Relaxed structures from a DFT study of interstitial H in amorphous In-Zn oxide (In:Zn = 5:1)

They can include metastable forms and reference structures, such as a clean host or a free molecule. Learned potentials proposed many of the starting structures, and made any amorphous part.

A periodic cell (HIn60O102Zn12, charge -1), relaxed in r2SCAN:
175
Lattice="13.3101 0 0 0 13.3101 0 0 0 13.3101" pbc="T T T"
O 4.457 7.203 0.053
O 12.107 12.617 0.08
O 10.976 9.206 0.151
O 3.588 1.845 0.254
In 2.523 8.536 0.299
In 12.673 10.492 0.342
O 2.019 4.687 0.393
O 2.733 12.396 0.38
O 6.611 0.313 0.465
In 5.609 2.221 0.473
In 9.8 2.422 0.524
O 0.378 1.838 0.792
In 7.914 5.08 0.828
Zn 11.015 7.152 0.797
In 5.716 8.73 0.849
O 7.915 8.821 0.793
O 9.631 11.98 0.919
In 3.743 5.546 1.24
In 2.144 0.868 1.316
O 7.66 3.047 1.288
In 0.126 3.859 1.265
O 1.052 9.905 1.366
O 3.925 9.519 1.623
In 9.457 10.109 1.717
O 11.236 3.465 1.847
O 9.446 6.148 1.795
In 7.988 13.035 1.847
In 11.373 12.875 2.013
O 9.825 1.033 2.138
O 6.614 6.084 2.082
O 2.569 7.257 2.073
In 2.92 11.242 2.09
O 11.76 10.845 2.346
O 12.007 6.802 2.481
O 5.301 2 2.675
In 7.979 7.597 2.743
O 7.732 11.146 2.659
O 1.231 12.459 2.675
In 0.782 6.814 3.024
O 6.037 8.66 2.992
O 0.814 4.732 3.051
O 4.198 4.91 3.125
O 2.165 1.826 3.196
In 10.73 5.073 3.176
O 9.638 8.748 3.189
In 7.392 2.727 3.333
In 0.283 10.585 3.391
O 4.457 11.908 3.447
O 12.177 0.537 3.68
O 7.469 0.681 3.702
In 10.854 2.206 3.734
In 3.791 8.369 3.666
In 3.776 3.015 3.813
In 6.009 5.617 4.029
O 2.297 10.012 3.971
In 6.299 10.573 4.033
In 5.319 0.357 4.093
O 9.192 3.569 4.051
O 13.194 8.613 4.154
In 0.941 0.436 4.314
In 11.211 8.065 4.297
O 11.934 3.822 4.554
O 6.279 3.725 4.737
O 7.618 6.874 4.713
O 2.157 7.011 4.754
In 0.676 3.915 5.012
O 10.586 6.168 4.956
O 4.827 6.976 5.085
O 9.713 11.762 5.109
O 4.705 9.692 5.248
O 13.112 11.705 5.182
O 10.084 1.198 5.442
O 6.333 12.326 5.419
O 4.486 1.713 5.477
O 2.728 3.838 5.503
In 3.345 11.275 5.475
In 11.399 12.847 5.565
O 2.44 13.099 5.58
In 8.278 13.299 5.625
O 0.581 1.937 5.845
Zn 6.264 8.098 5.837
In 1.272 8.511 5.797
O 7.265 9.786 5.917
Zn 9.191 3.105 6.103
In 3.483 5.677 6.085
O 10.205 8.568 6.079
In 8.968 6.654 6.333
Zn 11.631 5.173 6.358
O 7.742 1.812 6.642
In 9.252 10.34 6.557
In 5.865 2.841 6.651
O 0.209 5.101 6.745
O 1.895 10.226 6.705
In 2.608 1.521 6.805
Zn 0.042 11.04 7.003
O 8.251 4.724 7.131
O 13.039 8.001 7.059
Zn 12.361 2.259 7.212
O 10.845 3.49 7.169
O 5.111 4.719 7.175
In 6.209 11.114 7.246
O 11.995 0.299 7.449
O 7.204 7.343 7.457
O 4.287 11.873 7.527
O 8.185 12.029 7.49
O 2.757 6.738 7.661
H 12.868 0.015 7.767
O 10.585 6.417 7.803
O 11.566 10.698 7.772
In 11.236 8.532 8.049
In 0.729 6.596 8.211
O 5.798 1.708 8.511
In 6.564 5.537 8.453
O 9.228 9.432 8.548
Zn 7.752 1.355 8.595
In 9.785 4.618 8.685
In 2.521 10.53 8.685
O 0.71 11.718 8.735
O 0.117 2.369 8.84
In 4.436 0.073 9.086
O 4.272 9.46 9.082
In 7.424 8.406 9.248
O 1.654 8.528 9.232
O 6.749 10.376 9.234
In 3.62 7.546 9.42
O 8.701 2.877 9.598
In 8.623 11.413 9.561
Zn 13.122 3.998 9.67
In 12.225 11.581 9.741
O 8.686 0.22 9.841
O 5.74 7.122 9.846
In 1.738 1.783 9.932
O 8.361 5.681 9.876
O 0.191 5.804 10.019
O 12.09 8.583 10.025
O 11.18 3.895 10.097
O 5.811 4.434 10.134
Zn 5.165 2.674 10.197
O 3.275 11.853 10.168
O 3.692 1.563 10.37
O 5.845 12.627 10.438
In 10.218 1.76 10.55
O 11.545 0.121 10.746
In 5.042 10.652 10.666
O 10.498 10.89 10.729
O 3.144 6.205 10.944
In 0.709 8.835 10.997
In 7.646 3.936 11.122
O 8.496 8.573 11.103
O 1.454 3.453 11.236
O 1.149 0.33 11.326
In 10.589 8.81 11.386
Zn 8.568 6.698 11.565
O 0.009 10.776 11.614
In 7.213 0.225 11.718
O 6.477 2.253 11.736
In 5.093 5.902 11.668
O 8.207 11.596 11.756
In 2.021 11.804 11.845
In 1.255 5.605 11.881
O 2.609 9.752 11.873
In 11.149 4.729 11.986
O 10.431 6.76 12.225
In 10.178 12.391 12.211
In 12.858 1.04 12.337
O 11.386 2.491 12.338
O 5.798 9.754 12.336
O 9.192 0.975 12.387
O 7.102 5.766 12.368
Zn 7.707 9.867 12.384
Zn 2.913 3.269 12.543
O 9.21 4.103 12.624
O 0.906 7.581 12.615
O 4.734 4.263 13.095
O 12.751 5.18 13.109

A periodic cell (HIn60O102Zn12, charge -1), relaxed in HSE06:
175
Lattice="13.3101 0 0 0 13.3101 0 0 0 13.3101" pbc="T T T"
O 4.473 7.21 0.073
O 12.078 12.612 0.091
O 3.613 1.836 0.233
O 10.957 9.214 0.153
In 2.491 8.545 0.322
O 2.033 4.701 0.394
In 12.65 10.492 0.355
O 2.704 12.393 0.391
O 6.623 0.322 0.462
In 5.62 2.222 0.474
In 9.805 2.413 0.52
O 0.401 1.852 0.767
In 7.924 5.075 0.831
Zn 10.963 7.186 0.828
O 7.884 8.842 0.794
In 5.687 8.763 0.852
O 9.61 11.974 0.925
In 0.14 3.865 1.249
In 3.745 5.562 1.231
In 2.159 0.883 1.288
O 7.663 3.053 1.295
O 1.019 9.907 1.375
O 3.894 9.527 1.64
In 9.401 10.117 1.718
O 11.238 3.463 1.838
O 9.444 6.139 1.804
In 7.98 13.042 1.848
In 11.352 12.869 2.018
O 9.829 1.031 2.126
O 6.647 6.067 2.102
O 2.555 7.262 2.084
In 2.907 11.255 2.105
O 11.753 10.861 2.35
O 12.007 6.795 2.488
O 5.306 2.001 2.675
In 7.959 7.596 2.745
O 7.716 11.165 2.675
O 1.227 12.455 2.686
O 0.794 4.742 3.04
In 0.777 6.817 3.038
O 6.031 8.672 2.981
O 4.232 4.891 3.083
O 9.634 8.73 3.146
O 2.193 1.815 3.166
In 10.741 5.067 3.172
In 7.4 2.728 3.331
In 0.265 10.604 3.394
O 4.459 11.921 3.436
O 12.18 0.535 3.668
O 7.468 0.689 3.692
In 10.864 2.208 3.723
In 3.764 8.375 3.676
In 3.778 3.021 3.8
O 9.206 3.557 4.037
In 6.007 5.61 4.027
O 2.266 10.021 3.985
In 6.27 10.582 4.027
In 5.318 0.364 4.083
O 13.155 8.625 4.145
In 0.955 0.46 4.287
In 11.185 8.062 4.285
O 11.945 3.817 4.538
O 6.306 3.729 4.733
O 7.615 6.878 4.718
O 2.149 7.064 4.767
O 10.579 6.17 4.946
In 0.687 3.933 5.006
O 4.824 6.968 5.07
O 9.711 11.764 5.142
O 4.681 9.696 5.212
O 13.087 11.686 5.198
O 10.083 1.188 5.408
O 2.742 3.906 5.444
O 6.339 12.338 5.402
O 4.482 1.721 5.456
In 3.327 11.262 5.487
In 11.399 12.852 5.547
O 2.43 13.078 5.552
In 8.28 13.303 5.611
O 0.62 1.952 5.817
Zn 6.277 8.087 5.826
In 1.224 8.558 5.769
O 7.234 9.8 5.92
Zn 9.206 3.104 6.097
In 3.505 5.69 6.107
O 10.202 8.579 6.071
In 8.972 6.646 6.334
Zn 11.633 5.18 6.352
O 7.748 1.812 6.631
In 5.863 2.829 6.636
In 9.223 10.331 6.551
O 0.217 5.137 6.704
O 1.9 10.221 6.73
In 2.611 1.454 6.816
Zn 0.04 11.056 7.031
O 8.28 4.731 7.142
O 13.059 8.019 7.087
Zn 12.401 2.267 7.215
O 10.866 3.495 7.167
O 5.15 4.713 7.167
In 6.221 11.152 7.239
O 11.995 0.317 7.413
O 7.217 7.338 7.461
O 4.306 11.873 7.528
O 8.18 12.034 7.486
O 2.795 6.69 7.713
H 12.833 0.006 7.777
O 10.58 6.43 7.798
O 11.58 10.687 7.821
In 11.239 8.538 8.05
In 0.761 6.596 8.19
O 5.805 1.695 8.492
In 6.584 5.532 8.459
O 9.216 9.448 8.534
Zn 7.761 1.355 8.589
In 9.809 4.614 8.684
In 2.505 10.501 8.716
O 0.162 2.387 8.837
O 0.705 11.694 8.776
In 4.426 0.068 9.085
O 4.259 9.452 9.128
In 7.412 8.423 9.23
O 6.746 10.386 9.225
O 1.665 8.518 9.264
In 3.631 7.536 9.45
O 8.737 2.86 9.609
In 8.623 11.412 9.557
Zn 13.13 4.001 9.697
O 8.678 0.205 9.844
O 5.763 7.118 9.842
In 12.22 11.54 9.775
O 8.377 5.641 9.878
In 1.734 1.785 9.969
O 0.254 5.808 9.993
O 12.071 8.583 10.042
O 11.193 3.927 10.111
O 5.835 4.43 10.137
Zn 5.19 2.662 10.177
O 3.269 11.84 10.178
O 3.69 1.571 10.328
O 5.829 12.638 10.445
In 10.209 1.73 10.569
In 5.05 10.669 10.658
O 10.48 10.878 10.749
O 11.534 0.097 10.753
O 3.184 6.206 10.973
In 0.696 8.823 11.01
In 7.661 3.921 11.117
O 8.493 8.561 11.081
O 1.487 3.466 11.233
O 1.14 0.33 11.351
In 10.578 8.802 11.399
Zn 8.571 6.684 11.54
O 13.301 10.759 11.636
In 7.208 0.218 11.717
O 6.492 2.247 11.734
In 5.12 5.892 11.681
O 8.193 11.591 11.748
In 1.279 5.602 11.869
O 2.56 9.756 11.908
In 2.013 11.799 11.851
In 11.137 4.729 11.999
O 10.424 6.757 12.24
In 10.156 12.377 12.216
O 11.374 2.462 12.325
O 5.771 9.784 12.344
O 9.188 0.958 12.394
In 12.84 1.014 12.353
O 7.12 5.745 12.371
Zn 7.681 9.85 12.356
Zn 2.937 3.288 12.556
O 9.215 4.087 12.63
O 0.922 7.563 12.608
O 4.747 4.27 13.103
O 12.778 5.125 13.06

A periodic cell (In60O102Zn12), relaxed in r2SCAN:
174
Lattice="13.3101 0 0 0 13.3101 0 0 0 13.3101" pbc="T T T"
O 4.484 7.221 0.105
O 10.973 9.222 0.103
O 12.131 12.616 0.073
O 3.695 1.77 0.185
In 2.58 8.543 0.255
O 2.095 4.725 0.433
In 12.711 10.45 0.392
O 2.716 12.4 0.361
O 6.668 0.297 0.455
In 5.688 2.191 0.507
In 9.854 2.436 0.506
O 0.446 1.852 0.782
In 7.898 5.072 0.823
Zn 10.969 7.174 0.79
In 5.768 8.763 0.837
O 7.954 8.784 0.786
O 9.677 11.963 0.888
In 2.206 0.879 1.285
O 7.685 3.032 1.273
In 0.165 3.865 1.254
In 3.795 5.593 1.329
O 1.124 9.863 1.392
O 3.967 9.546 1.61
In 9.477 10.093 1.696
O 9.431 6.13 1.79
In 8.057 13.034 1.828
O 11.283 3.455 1.857
In 11.388 12.84 2.019
O 9.862 1.034 2.114
O 6.595 6.042 2.118
In 2.919 11.243 2.057
O 2.614 7.282 2.181
O 11.79 10.807 2.34
O 12.023 6.742 2.437
O 7.743 11.139 2.606
O 5.305 1.991 2.694
In 7.987 7.567 2.746
O 1.238 12.382 2.695
In 0.797 6.721 3.043
O 6.077 8.675 2.975
O 0.829 4.626 3.09
O 9.67 8.708 3.148
O 2.253 1.69 3.227
O 4.137 4.906 3.236
In 10.729 5.059 3.16
In 7.422 2.726 3.323
In 0.311 10.521 3.398
O 4.402 11.902 3.491
In 3.908 8.451 3.588
O 12.186 0.505 3.685
O 7.478 0.678 3.67
In 10.899 2.186 3.726
In 3.765 2.989 3.811
O 9.216 3.547 4.039
In 6.384 10.578 4.042
In 5.33 0.343 4.081
In 5.979 5.619 4.075
O 13.2 8.557 4.124
O 2.317 9.88 4.051
In 0.922 0.341 4.327
In 11.218 8.023 4.296
O 11.91 3.841 4.608
O 6.292 3.711 4.722
O 7.555 6.893 4.725
O 10.546 6.137 4.941
O 1.825 6.633 4.962
O 9.711 11.75 5.008
In 0.609 3.957 5.129
O 4.719 6.997 5.06
O 4.788 9.694 5.238
O 13.139 11.686 5.159
O 10.089 1.189 5.407
O 6.367 12.326 5.39
O 4.508 1.71 5.516
In 3.373 11.254 5.498
O 2.672 3.712 5.612
In 11.387 12.785 5.639
In 8.308 13.278 5.572
In 1.318 8.458 5.736
O 2.412 13.079 5.67
Zn 6.203 8.129 5.847
O 0.532 1.897 5.854
O 7.329 9.778 5.898
O 10.165 8.508 6.049
Zn 9.223 3.047 6.074
In 3.44 5.637 6.095
In 8.913 6.657 6.326
Zn 11.538 5.11 6.37
In 9.333 10.349 6.521
In 2.568 1.654 6.564
O 7.746 1.779 6.643
In 5.935 2.864 6.639
O 1.943 10.158 6.703
O 13.056 8.022 7.042
Zn 0.063 10.977 6.955
O 8.165 4.696 7.11
O 0.069 4.952 7.054
O 10.81 3.397 7.21
O 5.091 4.69 7.167
In 6.282 11.086 7.224
Zn 12.239 1.965 7.308
O 4.36 11.823 7.446
O 7.134 7.355 7.457
O 11.431 10.657 7.498
O 8.234 12.039 7.463
O 11.785 0.112 7.569
O 2.797 6.71 7.702
O 10.524 6.368 7.773
In 11.214 8.495 8.002
In 0.759 6.682 8.252
Zn 7.829 1.276 8.544
O 5.81 1.6 8.517
In 6.521 5.557 8.472
O 9.2 9.405 8.525
O 3.051 1.45 8.567
In 9.686 4.581 8.652
In 2.452 10.45 8.708
O 0.078 2.374 8.813
O 0.567 11.396 8.79
Zn 12.898 4.164 9.049
In 4.453 13.243 8.992
O 4.255 9.473 9.116
In 7.378 8.453 9.247
In 11.968 12.053 9.195
O 1.668 8.464 9.295
O 6.714 10.442 9.264
In 3.656 7.54 9.449
In 8.642 11.373 9.539
O 8.638 2.848 9.608
O 8.646 0.181 9.863
O 8.322 5.664 9.873
O 5.763 7.125 9.878
In 1.629 1.89 10
O 11.142 3.916 10.024
O 0.23 5.708 9.983
O 12.048 8.425 9.973
Zn 5.407 2.571 10.083
O 3.16 11.915 10.075
O 5.77 4.411 10.155
O 10.604 10.987 10.548
In 10.224 1.837 10.567
O 5.645 12.678 10.617
O 11.571 0.236 10.715
In 4.866 10.627 10.796
O 3.216 6.246 10.998
In 0.593 8.834 10.962
In 7.653 3.959 11.146
O 8.53 8.582 11.074
O 2.012 3.517 11.162
In 10.605 8.896 11.319
O 1.249 0.429 11.404
Zn 8.63 6.707 11.538
In 7.251 0.175 11.709
O 6.448 2.218 11.707
In 5.126 5.909 11.724
O 8.286 11.569 11.742
In 1.338 5.552 11.804
O 0.116 10.691 11.772
In 1.979 11.793 11.827
In 11.221 4.764 11.902
O 2.882 9.845 11.869
O 10.479 6.767 12.209
In 10.258 12.38 12.153
O 11.434 2.532 12.327
O 5.872 9.748 12.336
O 9.237 0.973 12.373
In 12.863 1.031 12.369
O 7.141 5.797 12.361
Zn 7.764 9.854 12.377
O 1.013 7.581 12.544
O 9.246 4.111 12.603
Zn 3.123 3.359 12.679
O 12.873 5.09 12.999
O 4.876 4.294 13.248
